Relaxed surfaces of BiTiNbO6 (Pna21)

Miller indices refer to the conventional cell with roughly a = 10.9 Å, b = 5.4 Å, c = 7.5 Å. A slab's termination, or an adsorbate's site, needn't be the most stable one. Unless it was free, the lattice is the bulk crystal's, which may come from another functional.

A (210) slab (12 Bi, 12 Nb, 72 O and 12 Ti atoms), relaxed in r2SCAN+rVV10:
108
Lattice="7.4857 0 0 0 15.319 0 0 0 25.8737" pbc="T T F"
O 5.616 7.465 7.382
O 1.889 3.47 7.519
O 7.181 5.109 7.499
O 4.066 5.176 7.495
O 1.875 6.84 7.826
Bi 5.606 10.13 7.923
Nb 7.398 6.892 7.974
Ti 3.817 6.956 7.998
Ti 0.165 3.376 8.221
Nb 3.661 3.469 8.237
O 5.629 2.968 8.317
O 3.476 1.481 8.437
O 7.016 11.805 8.362
O 0.313 1.505 8.478
O 0.178 8.941 8.467
O 3.56 8.921 8.45
O 4.263 11.788 8.451
Bi 1.906 0.012 8.998
Bi 5.633 0.871 9.292
O 4.014 6.796 9.8
O 7.196 6.769 9.816
O 1.9 12.749 9.75
O 0.487 3.94 9.927
O 3.305 3.956 9.973
O 5.618 9.336 9.986
Nb 0.027 12.44 9.981
Ti 3.829 12.468 9.99
O 4.03 14.407 9.958
O 7.219 14.397 9.973
Ti 0.066 8.974 10.305
Nb 3.635 8.974 10.365
Bi 1.898 5.91 10.654
O 1.851 8.228 10.687
O 0.45 10.653 10.837
O 5.628 12.194 10.783
O 3.297 10.704 10.857
O 1.873 0.109 11.204
O 4.265 1.526 11.181
O 6.974 1.476 11.188
O 5.613 3.891 11.405
Bi 5.615 6.327 11.629
Ti 3.836 3.21 11.722
Nb 7.416 3.209 11.662
Ti 0.085 14.949 11.942
Nb 3.742 14.991 11.981
O 1.888 2.886 12.058
O 4.216 8.228 12.178
O 7.014 8.204 12.158
O 0.329 13.136 12.175
O 3.434 13.132 12.196
O 0.331 5.328 12.258
O 3.431 5.33 12.254
O 5.637 14.727 12.316
Bi 1.908 11.433 12.868
Bi 5.651 12.371 13.006
O 4.074 3.157 13.615
O 7.174 3.156 13.62
O 1.894 9.077 13.558
O 0.473 0.257 13.695
O 3.271 0.282 13.715
O 4.072 10.669 13.699
O 7.177 10.672 13.678
O 5.631 5.599 13.816
Nb 7.485 8.813 13.893
Ti 3.828 8.856 13.932
Bi 1.872 2.158 14.245
Ti 0.093 5.276 14.152
Nb 3.673 5.276 14.212
O 1.87 4.595 14.469
O 0.523 6.959 14.693
O 3.232 7.01 14.685
O 5.616 8.376 14.67
O 7.04 13.1 15.017
O 4.193 13.152 15.036
O 1.885 11.611 15.091
O 5.594 0.257 15.187
Bi 5.641 2.576 15.219
Nb 7.378 14.83 15.508
Ti 3.809 14.83 15.569
O 4.23 4.545 15.947
O 7.048 4.529 15.901
O 0.287 9.397 15.916
O 3.476 9.407 15.9
Ti 0.086 11.337 15.884
Nb 3.77 11.364 15.893
O 1.875 14.469 15.887
O 0.271 1.69 16.074
O 3.454 1.717 16.058
O 5.643 11.056 16.124
Bi 1.89 7.615 16.582
Bi 5.649 8.474 16.876
O 4.056 6.98 17.396
O 7.219 7.005 17.437
O 0.52 12.017 17.422
O 3.921 14.864 17.407
O 7.303 14.884 17.424
O 3.273 11.999 17.512
Nb 7.404 5.016 17.637
O 1.886 5.518 17.557
Ti 3.908 5.109 17.653
Ti 0.074 1.53 17.876
Nb 3.656 1.593 17.9
O 5.617 1.645 18.048
Bi 1.864 13.675 17.95
O 0.323 3.31 18.379
O 3.438 3.377 18.375
O 5.631 5.015 18.354
O 1.873 1.021 18.492

A (110) slab (12 Bi, 12 Nb, 72 O and 12 Ti atoms), relaxed in r2SCAN+rVV10:
108
Lattice="7.4857 0 0 0 12.2406 0 0 0 29.0284" pbc="T T F"
Bi 1.916 4.445 7.716
O 6.98 1.198 7.817
O 4.256 1.196 7.934
Bi 5.576 11.675 7.871
O 5.611 9.038 8.167
O 3.96 4.15 8.539
O 7.327 4.141 8.523
O 1.901 2.564 8.68
O 1.871 8.542 8.681
O 3.559 10.736 8.735
O 0.182 10.76 8.733
Nb 7.397 8.691 8.915
Ti 3.783 8.782 8.919
O 4.101 6.917 9.024
O 7.145 6.851 9.068
Ti 3.83 2.306 9.195
Nb 7.397 2.276 9.195
O 1.888 5.448 9.553
O 5.618 2.325 9.978
O 5.618 11.615 10.051
Ti 0.044 5.339 10.176
Nb 3.878 5.45 10.156
O 0.503 0.884 10.475
O 3.252 0.934 10.519
Ti 0.071 11.331 10.483
Nb 3.612 11.349 10.588
O 5.676 5.172 10.743
O 3.988 9.135 10.68
O 7.204 9.128 10.698
O 0.313 3.593 11.01
O 3.488 3.602 11.047
O 1.846 10.762 11.03
O 0.501 6.373 11.741
O 3.304 6.396 11.756
Bi 1.915 8.375 11.853
Bi 1.935 2.333 12.116
Bi 5.608 3.199 12.095
O 7.021 11.18 12.434
O 4.22 11.2 12.472
Bi 5.628 9.139 12.632
O 5.608 6.809 13.176
O 4.062 1.792 13.282
O 7.196 1.796 13.317
O 0.322 8.433 13.516
O 3.437 8.431 13.506
O 1.898 0.165 13.554
Ti 3.804 6.247 13.636
Nb 7.414 6.232 13.59
O 7.053 4.448 13.8
O 4.189 4.489 13.779
Nb 0.035 12.229 13.91
Ti 3.868 0.055 13.978
O 1.889 6.087 14.12
O 1.876 3.117 14.346
O 5.618 12.123 14.682
O 5.632 9.153 14.909
Ti 0.125 2.944 15.051
Nb 3.777 3.011 15.118
O 0.446 10.751 15.25
O 3.311 10.792 15.228
Ti 0.061 8.993 15.392
Nb 3.671 9.008 15.438
O 5.641 2.834 15.475
O 4.065 6.807 15.512
O 7.18 6.809 15.522
O 0.319 1.207 15.746
O 3.453 1.204 15.711
O 1.865 8.431 15.852
Bi 1.885 6.101 16.396
O 0.477 4.04 16.556
O 3.278 4.06 16.594
Bi 5.678 0.666 16.912
Bi 1.865 12.042 16.933
Bi 5.658 6.865 17.175
O 7.047 8.844 17.272
O 4.244 8.867 17.288
O 5.589 4.478 17.999
O 4.055 11.647 18.019
O 7.231 11.638 17.981
O 0.245 6.105 18.349
O 3.461 6.112 18.331
O 1.933 10.068 18.286
Nb 7.355 3.891 18.441
O 6.995 2.065 18.509
Ti 3.814 3.909 18.545
O 4.246 2.116 18.553
Nb 0.135 9.79 18.873
Ti 3.787 9.901 18.853
O 1.875 3.625 18.977
O 1.875 0.674 19.051
O 5.631 9.792 19.476
Ti 0.087 0.694 19.833
Nb 3.654 0.724 19.833
O 0.358 8.323 20.004
O 3.402 8.389 19.96
Ti 0.04 6.458 20.11
Nb 3.654 6.549 20.114
O 5.644 0.436 20.349
O 3.925 4.48 20.296
O 7.302 4.504 20.294
O 5.614 6.698 20.347
O 0.217 11.09 20.49
O 3.584 11.1 20.505
O 1.868 6.202 20.861
O 0.513 1.804 21.095
O 3.237 1.802 21.212
Bi 1.833 3.565 21.157
Bi 5.659 10.795 21.312

A (001) slab (8 Bi, 8 Nb, 48 O and 8 Ti atoms), relaxed in r2SCAN+rVV10 with the first 28 atoms held:
72
Lattice="5.3178 0 0 0 11.0251 0 0 0 28.3504" pbc="T T F"
O 1.226 0.293 11.307
O 1.433 5.805 11.307
Nb 5.115 1.636 11.559
Nb 2.862 7.148 11.559
Ti 2.482 3.969 11.653
Ti 0.177 9.481 11.653
O 3.903 5.218 11.871
O 4.074 10.731 11.871
O 3.331 2.363 12.038
O 4.645 7.876 12.038
O 1.786 4.18 13.449
O 0.873 9.693 13.449
Bi 2.38 0.439 13.475
O 0.283 1.586 13.471
Bi 0.279 5.952 13.475
O 2.376 7.099 13.471
O 3.359 2.31 14.876
O 4.617 7.822 14.876
O 3.885 5.22 15.05
O 4.092 10.732 15.05
Nb 2.456 3.877 15.302
Nb 0.203 9.389 15.302
Ti 5.141 1.544 15.396
Ti 2.836 7.056 15.396
O 1.244 0.295 15.614
O 1.415 5.807 15.614
O 0.672 3.15 15.781
O 1.986 8.662 15.781
O 3.752 2.254 7.155
O 4.225 7.767 7.155
O 0.733 3.215 7.437
O 2.785 5.208 7.399
O 1.926 8.727 7.437
O 5.192 10.72 7.399
Ti 5.316 1.431 7.978
Nb 2.501 3.333 7.962
Ti 2.661 6.943 7.978
Nb 0.158 8.846 7.962
O 1.73 1.415 8.742
O 0.929 6.928 8.742
O 4.445 1.274 9.636
O 3.532 6.786 9.636
O 2.889 3.855 9.729
O 5.088 9.368 9.729
Bi 5.192 5.286 9.782
Bi 2.785 10.799 9.782
O 0.686 3.183 11.08
O 1.973 8.695 11.08
O 4.513 1.324 17.168
O 2.926 3.935 17.166
O 3.464 6.837 17.168
O 5.051 9.447 17.166
Bi 4.979 5.059 17.263
Bi 2.997 10.572 17.263
O 0.66 3.249 18.593
O 1.999 8.761 18.593
O 1.316 0.331 18.826
O 1.343 5.843 18.826
Nb 5.048 1.709 19.113
Nb 2.929 7.222 19.113
Ti 2.394 4.015 19.268
O 3.902 5.26 19.336
Ti 0.265 9.527 19.268
O 4.075 10.772 19.336
O 3.291 2.375 19.573
O 4.685 7.887 19.573
Bi 2.194 0.453 20.832
Bi 0.465 5.965 20.832
O 0.372 1.607 20.865
O 1.751 4.255 20.903
O 2.287 7.12 20.865
O 0.908 9.768 20.903

A (010) slab (8 Bi, 8 Nb, 48 O and 8 Ti atoms), relaxed in r2SCAN+rVV10:
72
Lattice="7.4857 0 0 0 11.0251 0 0 0 25.245" pbc="T T F"
O 7.302 5.316 7.426
O 3.964 5.241 7.462
O 1.891 7.238 7.698
O 4.206 2.269 8.141
O 7.053 2.268 8.083
Ti 0.075 6.905 8.344
Nb 3.691 6.87 8.346
O 5.615 7.334 8.347
O 1.904 3.893 8.629
Nb 0.045 3.941 8.721
Bi 1.897 10.317 8.711
Bi 5.624 0.81 8.77
Ti 3.82 3.879 8.77
O 0.445 8.769 9.308
O 3.316 8.784 9.343
O 5.623 4.219 9.547
O 0.259 5.914 9.838
O 3.496 5.938 9.915
O 0.396 0.234 10.036
O 3.379 0.231 10.043
O 5.599 9.636 10.53
O 0.412 3.208 10.704
O 3.357 3.236 10.692
O 5.637 1.512 10.796
Bi 5.639 5.814 11.116
Nb 7.357 9.348 11.09
Ti 3.806 9.384 11.089
Ti 0.088 1.596 11.427
Nb 3.68 1.604 11.502
Bi 1.876 4.946 11.613
O 1.895 9.4 11.646
O 4.226 7.831 12.029
O 1.87 1.316 12.093
O 7.033 7.796 12.077
O 4.062 10.729 12.53
O 7.197 10.722 12.528
O 4.062 5.217 12.715
O 7.197 5.209 12.717
O 4.226 2.318 13.216
O 7.033 2.284 13.168
O 1.87 6.829 13.152
O 1.895 3.887 13.599
Bi 1.876 10.458 13.632
Nb 3.68 7.116 13.743
Ti 0.088 7.109 13.818
Bi 5.639 0.302 14.129
Nb 7.357 3.836 14.155
Ti 3.806 3.872 14.156
O 5.637 7.025 14.449
O 0.412 8.721 14.541
O 3.357 8.748 14.553
O 5.599 4.123 14.715
O 0.396 5.747 15.209
O 3.379 5.744 15.202
O 3.496 0.425 15.33
O 0.259 0.402 15.407
O 5.623 9.732 15.698
O 0.445 3.256 15.937
O 3.316 3.271 15.902
Bi 1.897 4.805 16.534
Bi 5.624 6.323 16.475
Ti 3.82 9.392 16.475
Nb 0.045 9.453 16.524
O 1.904 9.405 16.616
Ti 0.075 1.392 16.901
Nb 3.691 1.358 16.899
O 5.615 1.822 16.898
O 4.206 7.782 17.104
O 7.053 7.78 17.162
O 1.891 1.725 17.547
O 3.964 10.754 17.783
O 7.302 10.829 17.819

A (001) slab (16 Bi, 16 Nb, 96 O and 16 Ti atoms), relaxed in r2SCAN+rVV10 with the first 60 atoms held:
144
Lattice="10.6357 0 0 0 11.0251 0 0 0 29.7768" pbc="T T F"
O 0.7 3.203 12.559
O 6.018 3.203 12.559
O 1.959 8.715 12.559
O 7.276 8.715 12.559
O 1.226 0.293 12.734
O 6.544 0.293 12.734
O 1.433 5.805 12.734
O 6.751 5.805 12.734
Nb 5.115 1.636 12.985
Nb 10.433 1.636 12.985
Nb 2.862 7.148 12.985
Nb 8.18 7.148 12.985
Ti 2.482 3.969 13.08
Ti 7.8 3.969 13.08
Ti 0.177 9.481 13.08
Ti 5.494 9.481 13.08
O 3.903 5.218 13.298
O 9.221 5.218 13.298
O 4.074 10.731 13.298
O 9.392 10.731 13.298
O 3.331 2.363 13.464
O 8.649 2.363 13.464
O 4.645 7.876 13.464
O 9.963 7.876 13.464
Bi 2.38 0.439 14.901
Bi 7.698 0.439 14.901
O 0.283 1.586 14.898
O 5.601 1.586 14.898
O 1.786 4.18 14.876
O 7.104 4.18 14.876
Bi 0.279 5.952 14.901
Bi 5.597 5.952 14.901
O 2.376 7.099 14.898
O 7.693 7.099 14.898
O 0.873 9.693 14.876
O 6.191 9.693 14.876
O 3.359 2.31 16.302
O 8.677 2.31 16.302
O 4.617 7.822 16.302
O 9.935 7.822 16.302
O 3.885 5.22 16.476
O 9.202 5.22 16.476
O 4.092 10.732 16.476
O 9.41 10.732 16.476
Nb 2.456 3.877 16.728
Nb 7.774 3.877 16.728
Nb 0.203 9.389 16.728
Nb 5.521 9.389 16.728
Ti 5.141 1.544 16.823
Ti 10.459 1.544 16.823
Ti 2.836 7.056 16.823
Ti 8.153 7.056 16.823
O 1.244 0.295 17.041
O 6.562 0.295 17.041
O 1.415 5.807 17.041
O 6.733 5.807 17.041
O 0.672 3.15 17.207
O 5.99 3.15 17.207
O 1.986 8.662 17.207
O 7.304 8.662 17.207
O 1.744 4.259 7.362
O 0.915 9.772 7.362
Bi 2.247 0.462 7.467
O 0.486 1.662 7.467
Bi 0.411 5.974 7.467
O 2.172 7.175 7.467
O 3.457 2.32 8.599
O 8.777 2.573 8.639
O 9.837 7.832 8.599
O 4.518 8.086 8.639
O 9.177 5.284 8.837
O 4.118 10.796 8.837
Nb 2.451 3.88 9.009
O 3.766 5.308 9.016
Nb 0.208 9.392 9.009
O 9.529 10.82 9.016
Ti 10.364 1.656 9.059
Ti 2.93 7.168 9.059
O 6.045 3.054 9.325
O 7.25 8.567 9.325
O 6.464 0.224 9.4
Ti 5.05 1.439 9.433
Nb 7.739 3.931 9.399
O 6.831 5.737 9.4
Ti 8.244 6.952 9.433
Nb 5.556 9.443 9.399
O 1.391 0.328 9.475
O 1.268 5.841 9.475
O 0.718 3.199 9.747
O 1.941 8.712 9.747
O 4.444 1.365 11.104
O 9.789 1.376 11.147
O 8.252 3.848 11.147
Bi 10.623 4.965 11.078
Bi 4.816 5.146 11.052
O 3.506 6.889 11.147
O 8.85 6.878 11.104
O 5.043 9.361 11.147
Bi 2.671 10.478 11.078
Bi 8.479 10.658 11.052
O 2.895 3.983 11.154
O 10.4 9.496 11.154
O 4.47 1.365 18.638
O 9.724 1.404 18.642
O 8.211 3.964 18.645
O 3.57 6.917 18.642
O 8.824 6.877 18.638
O 5.083 9.477 18.645
O 2.923 3.907 18.693
Bi 5.314 4.919 18.721
Bi 10.148 5.134 18.724
O 10.372 9.42 18.693
Bi 7.981 10.432 18.721
Bi 3.147 10.646 18.724
O 6.033 3.184 20.061
O 7.262 8.696 20.061
O 6.703 0.31 20.321
Nb 10.347 1.558 20.342
O 6.592 5.823 20.321
Nb 2.947 7.071 20.342
O 1.146 0.276 20.387
O 0.754 3.136 20.435
Ti 2.436 4.051 20.405
O 1.513 5.788 20.387
O 1.905 8.648 20.435
Ti 0.223 9.563 20.405
Nb 4.947 1.678 20.72
Nb 8.348 7.191 20.72
Ti 7.748 3.934 20.814
O 9.103 5.307 20.771
Ti 5.546 9.447 20.814
O 4.192 10.819 20.771
O 3.855 5.306 20.962
O 9.44 10.819 20.962
O 8.759 2.36 21.196
O 3.39 2.625 21.15
O 4.536 7.873 21.196
O 9.905 8.138 21.15
Bi 7.544 0.412 22.325
Bi 5.751 5.924 22.325
O 5.752 1.617 22.368
O 7.062 4.233 22.407
O 7.542 7.129 22.368
O 6.233 9.745 22.407
